Relaxed structures: I4/mcm TiSb2(110) on Fm-3m LiH(100)

3 cells of TiSb2(110) on 10 of LiH(100), with [001] along [011]; the film is strained by −0.4% and −2.4% in the plane and +1.0% along its normal. The learned potential PET-MAD placed the film on the substrate, for up to three pairs of terminations. DFT then relaxed up to 6 Å on each side of the interface, with the rest of the substrate held and the rest of the film rigid, and the same atoms of each slab alone.

The interface (90 H, 90 Li, 36 Sb and 18 Ti atoms), relaxed in r2SCAN+rVV10:
234
Lattice="-5.6441 0 0 -2.822 -14.1102 0 0 0 44.8" pbc="T T F"
H -7.055 -12.698 6.548
H -4.233 -12.698 6.548
H -7.055 -9.876 6.548
H -4.233 -9.876 6.548
H -4.233 -7.054 6.548
H -1.411 -7.054 6.548
H -4.233 -4.232 6.548
H -1.411 -4.232 6.548
H -4.233 -1.41 6.548
H -1.411 -1.41 6.548
Li -5.645 -11.29 6.611
Li -2.823 -11.29 6.611
Li -5.645 -8.467 6.611
Li -2.823 -8.467 6.611
Li -5.645 -5.646 6.611
Li -2.823 -5.646 6.611
Li -5.645 -2.823 6.611
Li -2.823 -2.823 6.611
Li -2.823 -0.001 6.611
Li -0.001 -0.001 6.611
Li -7.057 -12.699 8.531
Li -4.235 -12.699 8.531
H -5.643 -11.287 8.535
H -2.821 -11.287 8.535
Li -7.057 -9.877 8.531
Li -4.235 -9.877 8.531
H -5.643 -8.465 8.535
H -2.821 -8.465 8.535
Li -4.235 -7.055 8.531
Li -1.413 -7.055 8.531
H -5.643 -5.643 8.535
H -2.821 -5.643 8.535
Li -4.235 -4.232 8.531
Li -1.413 -4.232 8.531
H -5.643 -2.821 8.535
H -2.821 -2.821 8.535
Li -4.235 -1.41 8.531
Li -1.413 -1.41 8.531
H -5.643 0.001 8.535
H -2.821 0.001 8.535
H -7.055 -12.699 10.513
H -4.233 -12.699 10.513
Li -5.644 -11.288 10.513
Li -2.822 -11.288 10.513
H -7.055 -9.877 10.513
H -4.233 -9.877 10.513
Li -5.644 -8.466 10.513
Li -2.822 -8.466 10.513
H -4.233 -7.055 10.513
H -1.411 -7.055 10.513
Li -5.644 -5.644 10.513
Li -2.822 -5.644 10.513
H -4.233 -4.233 10.513
H -1.411 -4.233 10.513
Li -5.644 -2.822 10.513
Li -2.822 -2.822 10.513
H -4.233 -1.411 10.513
H -1.411 -1.411 10.513
Li -2.822 0 10.513
Li 0 0 10.513
Li -7.055 -12.699 12.509
Li -4.233 -12.699 12.509
H -5.644 -11.288 12.509
H -2.822 -11.288 12.509
Li -7.055 -9.877 12.509
Li -4.233 -9.877 12.509
H -5.644 -8.466 12.509
H -2.822 -8.466 12.509
Li -4.233 -7.055 12.509
Li -1.411 -7.055 12.509
H -5.644 -5.644 12.509
H -2.822 -5.644 12.509
Li -4.233 -4.233 12.509
Li -1.411 -4.233 12.509
H -5.644 -2.822 12.509
H -2.822 -2.822 12.509
Li -4.233 -1.411 12.509
Li -1.411 -1.411 12.509
H -2.822 0 12.509
H 0 0 12.509
H -7.055 -12.699 14.504
H -4.233 -12.699 14.504
Li -5.644 -11.288 14.504
Li -2.822 -11.288 14.504
H -7.055 -9.877 14.504
H -4.233 -9.877 14.504
Li -5.644 -8.466 14.504
Li -2.822 -8.466 14.504
H -4.233 -7.055 14.504
H -1.411 -7.055 14.504
Li -5.644 -5.644 14.504
Li -2.822 -5.644 14.504
H -4.233 -4.233 14.504
H -1.411 -4.233 14.504
Li -5.644 -2.822 14.504
Li -2.822 -2.822 14.504
H -4.233 -1.411 14.504
H -1.411 -1.411 14.504
Li -2.822 0 14.504
Li 0 0 14.504
Li -7.055 -12.699 16.5
Li -4.233 -12.699 16.5
H -5.644 -11.288 16.5
H -2.822 -11.288 16.5
Li -7.055 -9.877 16.5
Li -4.233 -9.877 16.5
H -5.644 -8.466 16.5
H -2.822 -8.466 16.5
Li -4.233 -7.055 16.5
Li -1.411 -7.055 16.5
H -5.644 -5.644 16.5
H -2.822 -5.644 16.5
Li -4.233 -4.233 16.5
Li -1.411 -4.233 16.5
H -5.644 -2.822 16.5
H -2.822 -2.822 16.5
Li -4.233 -1.411 16.5
Li -1.411 -1.411 16.5
H -2.822 0 16.5
H 0 0 16.5
H -7.057 -12.7 18.476
H -4.234 -12.7 18.476
Li -5.645 -11.291 18.479
Li -2.823 -11.291 18.479
H -7.056 -9.877 18.474
H -4.234 -9.877 18.474
Li -5.645 -8.463 18.479
Li -2.823 -8.463 18.479
H -4.235 -7.054 18.475
H -1.411 -7.054 18.475
Li -5.645 -5.645 18.479
Li -2.823 -5.645 18.479
H -4.234 -4.234 18.474
H -1.412 -4.233 18.474
Li -5.646 -2.821 18.479
Li -2.823 -2.821 18.479
H -4.234 -1.41 18.475
H -1.412 -1.41 18.475
Li -2.823 0.001 18.48
Li -0.001 0.001 18.48
H -5.646 -11.294 20.447
H -2.824 -8.459 20.447
H -5.646 -2.821 20.445
H -2.824 -2.82 20.449
H -5.646 -14.108 20.456
H -2.824 -14.108 20.459
Li -7.057 -12.703 20.464
Li -4.236 -12.703 20.464
H -2.825 -11.296 20.452
Li -7.057 -9.877 20.451
Li -4.235 -9.877 20.451
H -5.646 -8.458 20.453
Li -4.234 -7.052 20.463
Li -1.413 -7.052 20.463
H -5.646 -5.648 20.457
H -2.824 -5.647 20.452
Li -4.236 -4.235 20.455
Li -1.412 -4.235 20.455
Li -4.236 -1.407 20.458
Li -1.412 -1.407 20.458
Li -5.647 -11.276 22.408
Li -2.825 -11.282 22.408
H -7.059 -9.877 22.387
H -4.235 -9.878 22.389
Li -5.647 -8.472 22.411
Li -2.825 -8.476 22.41
Li -5.647 -5.634 22.438
Li -2.825 -5.638 22.424
H -4.231 -4.223 22.412
H -1.419 -4.223 22.411
Li -5.647 -2.824 22.4
Li -2.825 -2.823 22.396
H -4.231 -1.423 22.427
H -1.42 -1.423 22.423
Li -2.825 -0.003 22.433
Li -0.003 -0.008 22.445
H -7.063 -12.693 22.461
H -4.233 -12.694 22.463
H -7.055 -7.057 22.467
H -4.24 -7.058 22.464
Sb -5.666 -13.666 25.492
Sb -5.676 -10.626 25.502
Sb -2.84 -8.928 25.502
Sb -2.852 -5.896 25.493
Sb -5.665 -4.246 25.495
Sb -5.677 -1.183 25.492
Sb -2.858 -12.127 26.858
Sb -5.682 -7.426 26.861
Sb -2.859 -2.722 26.855
Ti -7.085 -9.78 27.91
Ti -4.263 -9.775 27.904
Ti -4.262 -5.072 27.915
Ti -1.442 -5.067 27.911
Ti -4.263 -0.371 27.913
Ti -1.443 -0.375 27.918
Sb -5.672 -12.128 28.746
Sb -2.85 -7.425 28.745
Sb -5.672 -2.722 28.747
Sb -2.855 -13.561 30.273
Sb -2.85 -10.692 30.273
Sb -5.677 -8.858 30.272
Sb -5.671 -5.988 30.273
Sb -2.855 -4.154 30.273
Sb -2.849 -1.286 30.274
Sb -5.676 -12.125 31.702
Sb -2.854 -7.422 31.702
Sb -5.676 -2.718 31.702
Ti -7.084 -9.771 32.644
Ti -4.262 -9.771 32.634
Ti -4.262 -5.067 32.644
Ti -1.44 -5.068 32.634
Ti -4.262 -0.365 32.634
Ti -1.44 -0.364 32.644
Sb -2.852 -12.124 33.577
Sb -5.674 -7.421 33.577
Sb -2.852 -2.717 33.577
Sb -5.678 -13.548 34.992
Sb -5.67 -10.692 34.996
Sb -2.856 -8.845 34.992
Sb -2.848 -5.988 34.996
Sb -5.678 -4.141 34.992
Sb -5.67 -1.285 34.996
Sb -2.847 -12.117 36.868
Sb -5.669 -7.414 36.868
Sb -2.847 -2.71 36.868
Ti -7.081 -9.764 37.301
Ti -4.258 -9.765 37.3
Ti -4.259 -5.061 37.301
Ti -1.435 -5.062 37.3
Ti -4.258 -0.359 37.3
Ti -1.437 -0.358 37.301
Sb -5.669 -12.12 38.373
Sb -2.846 -7.416 38.373
Sb -5.668 -2.713 38.373

The strained slab of I4/mcm TiSb2(110) alone (36 Sb and 18 Ti atoms), relaxed in r2SCAN+rVV10:
54
Lattice="-5.6441 0 0 -2.822 -14.1102 0 0 0 25.92" pbc="T T F"
Sb -5.671 -13.662 6.495
Sb -5.679 -10.587 6.493
Sb -2.849 -8.958 6.495
Sb -2.857 -5.884 6.493
Sb -5.671 -4.255 6.495
Sb -5.679 -1.18 6.493
Sb -2.85 -12.129 7.888
Sb -5.672 -7.425 7.888
Sb -2.85 -2.722 7.888
Ti -7.085 -9.776 8.935
Ti -4.263 -9.777 8.932
Ti -4.263 -5.073 8.935
Ti -1.441 -5.073 8.932
Ti -4.263 -0.37 8.932
Ti -1.44 -0.369 8.935
Sb -5.674 -12.128 9.762
Sb -2.852 -7.425 9.762
Sb -5.674 -2.722 9.762
Sb -2.855 -13.564 11.293
Sb -2.848 -10.695 11.292
Sb -5.677 -8.86 11.293
Sb -5.67 -5.992 11.292
Sb -2.855 -4.157 11.293
Sb -2.848 -1.288 11.292
Sb -5.675 -12.132 12.719
Sb -2.853 -7.428 12.719
Sb -5.675 -2.725 12.719
Ti -7.083 -9.777 13.661
Ti -4.261 -9.778 13.652
Ti -4.261 -5.074 13.661
Ti -1.439 -5.075 13.652
Ti -4.261 -0.371 13.652
Ti -1.439 -0.371 13.661
Sb -2.85 -12.131 14.595
Sb -5.672 -7.427 14.595
Sb -2.85 -2.724 14.595
Sb -5.677 -13.555 16.009
Sb -5.668 -10.698 16.014
Sb -2.855 -8.851 16.009
Sb -2.846 -5.995 16.014
Sb -5.677 -4.148 16.009
Sb -5.668 -1.291 16.014
Sb -2.845 -12.124 17.885
Sb -5.667 -7.42 17.885
Sb -2.845 -2.717 17.885
Ti -7.079 -9.771 18.319
Ti -4.256 -9.772 18.318
Ti -4.257 -5.068 18.319
Ti -1.434 -5.069 18.318
Ti -4.256 -0.365 18.318
Ti -1.435 -0.364 18.319
Sb -5.667 -12.126 19.391
Sb -2.845 -7.423 19.391
Sb -5.667 -2.72 19.391

The interface (90 H, 90 Li, 36 Sb and 18 Ti atoms), relaxed in r2SCAN+rVV10:
234
Lattice="-5.6441 0 0 -2.822 -14.1102 0 0 0 44.8" pbc="T T F"
H -7.055 -12.698 6.615
H -4.233 -12.698 6.615
H -7.055 -9.876 6.615
H -4.233 -9.876 6.615
H -4.233 -7.054 6.615
H -1.411 -7.054 6.615
H -4.233 -4.232 6.615
H -1.411 -4.232 6.615
H -4.233 -1.41 6.615
H -1.411 -1.41 6.615
Li -5.645 -11.29 6.678
Li -2.823 -11.29 6.678
Li -5.645 -8.467 6.678
Li -2.823 -8.467 6.678
Li -5.645 -5.646 6.678
Li -2.823 -5.646 6.678
Li -5.645 -2.823 6.678
Li -2.823 -2.823 6.678
Li -2.823 -0.001 6.678
Li -0.001 -0.001 6.678
Li -7.057 -12.699 8.598
Li -4.235 -12.699 8.598
H -5.643 -11.287 8.602
H -2.821 -11.287 8.602
Li -7.057 -9.877 8.598
Li -4.235 -9.877 8.598
H -5.643 -8.465 8.602
H -2.821 -8.465 8.602
Li -4.235 -7.055 8.598
Li -1.413 -7.055 8.598
H -5.643 -5.643 8.602
H -2.821 -5.643 8.602
Li -4.235 -4.232 8.598
Li -1.413 -4.232 8.598
H -5.643 -2.821 8.602
H -2.821 -2.821 8.602
Li -4.235 -1.41 8.598
Li -1.413 -1.41 8.598
H -5.643 0.001 8.602
H -2.821 0.001 8.602
H -7.055 -12.699 10.58
H -4.233 -12.699 10.58
Li -5.644 -11.288 10.58
Li -2.822 -11.288 10.58
H -7.055 -9.877 10.58
H -4.233 -9.877 10.58
Li -5.644 -8.466 10.58
Li -2.822 -8.466 10.58
H -4.233 -7.055 10.58
H -1.411 -7.055 10.58
Li -5.644 -5.644 10.58
Li -2.822 -5.644 10.58
H -4.233 -4.233 10.58
H -1.411 -4.233 10.58
Li -5.644 -2.822 10.58
Li -2.822 -2.822 10.58
H -4.233 -1.411 10.58
H -1.411 -1.411 10.58
Li -2.822 0 10.58
Li 0 0 10.58
Li -7.055 -12.699 12.576
Li -4.233 -12.699 12.576
H -5.644 -11.288 12.576
H -2.822 -11.288 12.576
Li -7.055 -9.877 12.576
Li -4.233 -9.877 12.576
H -5.644 -8.466 12.576
H -2.822 -8.466 12.576
Li -4.233 -7.055 12.576
Li -1.411 -7.055 12.576
H -5.644 -5.644 12.576
H -2.822 -5.644 12.576
Li -4.233 -4.233 12.576
Li -1.411 -4.233 12.576
H -5.644 -2.822 12.576
H -2.822 -2.822 12.576
Li -4.233 -1.411 12.576
Li -1.411 -1.411 12.576
H -2.822 0 12.576
H 0 0 12.576
H -7.055 -12.699 14.571
H -4.233 -12.699 14.571
Li -5.644 -11.288 14.571
Li -2.822 -11.288 14.571
H -7.055 -9.877 14.571
H -4.233 -9.877 14.571
Li -5.644 -8.466 14.571
Li -2.822 -8.466 14.571
H -4.233 -7.055 14.571
H -1.411 -7.055 14.571
Li -5.644 -5.644 14.571
Li -2.822 -5.644 14.571
H -4.233 -4.233 14.571
H -1.411 -4.233 14.571
Li -5.644 -2.822 14.571
Li -2.822 -2.822 14.571
H -4.233 -1.411 14.571
H -1.411 -1.411 14.571
Li -2.822 0 14.571
Li 0 0 14.571
Li -7.055 -12.699 16.567
Li -4.233 -12.699 16.567
H -5.644 -11.288 16.567
H -2.822 -11.288 16.567
Li -7.055 -9.877 16.567
Li -4.233 -9.877 16.567
H -5.644 -8.466 16.567
H -2.822 -8.466 16.567
Li -4.233 -7.055 16.567
Li -1.411 -7.055 16.567
H -5.644 -5.644 16.567
H -2.822 -5.644 16.567
Li -4.233 -4.233 16.567
Li -1.411 -4.233 16.567
H -5.644 -2.822 16.567
H -2.822 -2.822 16.567
Li -4.233 -1.411 16.567
Li -1.411 -1.411 16.567
H -2.822 0 16.567
H 0 0 16.567
H -7.053 -12.698 18.552
H -4.232 -12.698 18.552
Li -5.643 -11.287 18.551
Li -2.821 -11.287 18.55
H -7.054 -9.878 18.554
H -4.231 -9.878 18.554
Li -5.643 -8.468 18.551
Li -2.821 -8.468 18.55
H -7.055 -7.058 18.551
H -4.231 -7.058 18.551
Li -5.643 -5.644 18.55
Li -2.821 -5.643 18.55
H -4.233 -4.23 18.551
H -1.409 -4.23 18.551
Li -5.643 -2.82 18.55
Li -2.821 -2.82 18.551
H -4.233 -1.41 18.554
H -1.409 -1.41 18.554
Li -5.643 0 18.551
Li -2.821 0 18.551
Li -7.054 -12.697 20.535
Li -4.229 -12.697 20.535
H -5.641 -11.278 20.541
H -2.82 -11.281 20.537
Li -7.054 -9.879 20.543
Li -4.229 -9.879 20.542
H -5.642 -8.477 20.535
H -2.82 -8.479 20.548
Li -7.054 -7.059 20.534
Li -4.23 -7.059 20.534
H -5.642 -5.645 20.524
H -2.82 -5.642 20.524
Li -4.232 -4.229 20.535
Li -1.407 -4.229 20.535
H -5.642 -2.811 20.548
H -2.82 -2.812 20.533
Li -4.233 -1.407 20.541
Li -1.406 -1.407 20.542
H -5.642 -0.002 20.535
H -2.82 -0.005 20.536
Li -8.463 -14.098 22.512
Li -5.64 -14.102 22.497
H -7.038 -12.698 22.485
H -4.244 -12.698 22.486
Li -5.641 -11.297 22.507
Li -2.819 -11.293 22.515
Li -5.641 -8.473 22.505
Li -2.819 -8.458 22.529
H -4.22 -7.047 22.498
H -1.418 -7.047 22.5
Li -5.641 -5.656 22.479
Li -2.819 -5.634 22.475
H -4.239 -4.244 22.509
H -1.4 -4.244 22.507
Li -5.642 -2.827 22.529
Li -2.819 -2.815 22.498
H -7.053 -9.89 22.59
H -4.228 -9.89 22.59
H -4.232 -1.391 22.574
H -1.405 -1.392 22.572
Sb -2.803 -12.607 25.344
Sb -5.626 -7.851 25.399
Sb -2.802 -3.221 25.409
Sb -5.625 -12.597 26.423
Ti -7.03 -10.238 26.461
Ti -4.218 -10.238 26.462
Ti -4.213 -5.539 26.542
Ti -1.392 -5.54 26.541
Ti -4.207 -0.845 26.48
Ti -1.396 -0.844 26.48
Sb -2.803 -7.89 26.592
Sb -5.625 -3.191 26.609
Sb -8.448 -14.031 28.826
Sb -2.798 -11.157 28.817
Sb -5.629 -9.348 28.819
Sb -2.797 -1.739 28.827
Sb -5.621 -6.473 28.853
Sb -2.805 -4.613 28.855
Sb -5.625 -12.599 30.345
Sb -2.804 -7.894 30.338
Sb -5.625 -3.193 30.339
Ti -7.035 -10.246 31.22
Ti -4.213 -10.247 31.21
Ti -4.213 -5.543 31.22
Ti -1.391 -5.544 31.21
Ti -4.213 -0.84 31.21
Ti -1.391 -0.839 31.22
Sb -2.803 -12.6 32.155
Sb -5.625 -7.896 32.155
Sb -2.803 -3.193 32.155
Sb -5.643 -14.043 33.6
Sb -5.611 -11.162 33.602
Sb -2.821 -9.339 33.6
Sb -2.789 -6.459 33.602
Sb -5.643 -4.636 33.6
Sb -5.611 -1.755 33.602
Sb -2.803 -12.6 35.102
Sb -5.625 -7.896 35.102
Sb -2.803 -3.193 35.102
Ti -7.034 -10.251 35.943
Ti -4.212 -10.244 35.949
Ti -4.212 -5.547 35.943
Ti -1.39 -5.541 35.949
Ti -4.212 -0.837 35.949
Ti -1.39 -0.844 35.943
Sb -5.611 -12.599 37.043
Sb -2.789 -7.896 37.043
Sb -5.611 -3.193 37.043
Sb -2.803 -11.078 38.354
Sb -5.628 -9.409 38.351
Sb -5.625 -6.375 38.354
Sb -2.806 -4.706 38.351
Sb -2.803 -1.671 38.354
Sb -5.628 -0.002 38.351

The strained slab of I4/mcm TiSb2(110) alone (36 Sb and 18 Ti atoms), relaxed in r2SCAN+rVV10:
54
Lattice="-5.6441 0 0 -2.822 -14.1102 0 0 0 25.92" pbc="T T F"
Sb -2.795 -12.587 6.353
Sb -5.617 -7.884 6.354
Sb -2.795 -3.18 6.354
Sb -5.618 -12.587 7.539
Ti -7.028 -10.235 7.543
Ti -4.207 -10.235 7.547
Sb -2.796 -7.884 7.548
Ti -4.206 -5.532 7.543
Ti -1.385 -5.532 7.548
Ti -4.206 -0.83 7.547
Ti -1.385 -0.83 7.543
Sb -5.618 -3.181 7.553
Sb -8.446 -14.026 9.879
Sb -2.79 -11.155 9.876
Sb -5.624 -9.324 9.879
Sb -5.612 -6.453 9.877
Sb -2.802 -4.619 9.88
Sb -2.79 -1.748 9.876
Sb -5.62 -12.595 11.409
Sb -2.798 -7.892 11.41
Sb -5.62 -3.189 11.41
Ti -7.03 -10.243 12.262
Ti -4.208 -10.243 12.253
Ti -4.208 -5.539 12.262
Ti -1.386 -5.54 12.253
Ti -4.208 -0.836 12.253
Ti -1.386 -0.836 12.262
Sb -2.798 -12.596 13.198
Sb -5.62 -7.893 13.198
Sb -2.798 -3.189 13.198
Sb -5.638 -14.039 14.642
Sb -5.606 -11.159 14.644
Sb -2.816 -9.336 14.642
Sb -2.784 -6.455 14.644
Sb -5.638 -4.632 14.642
Sb -5.606 -1.752 14.644
Sb -2.798 -12.596 16.144
Sb -5.62 -7.893 16.144
Sb -2.798 -3.189 16.144
Ti -7.029 -10.247 16.986
Ti -4.207 -10.241 16.991
Ti -4.207 -5.544 16.986
Ti -1.385 -5.537 16.991
Ti -4.207 -0.834 16.991
Ti -1.385 -0.84 16.986
Sb -5.606 -12.596 18.086
Sb -2.784 -7.892 18.086
Sb -5.606 -3.189 18.086
Sb -2.798 -11.075 19.397
Sb -5.623 -9.405 19.394
Sb -5.62 -6.371 19.397
Sb -2.801 -4.702 19.394
Sb -2.798 -1.668 19.397
Sb -5.623 0.001 19.394
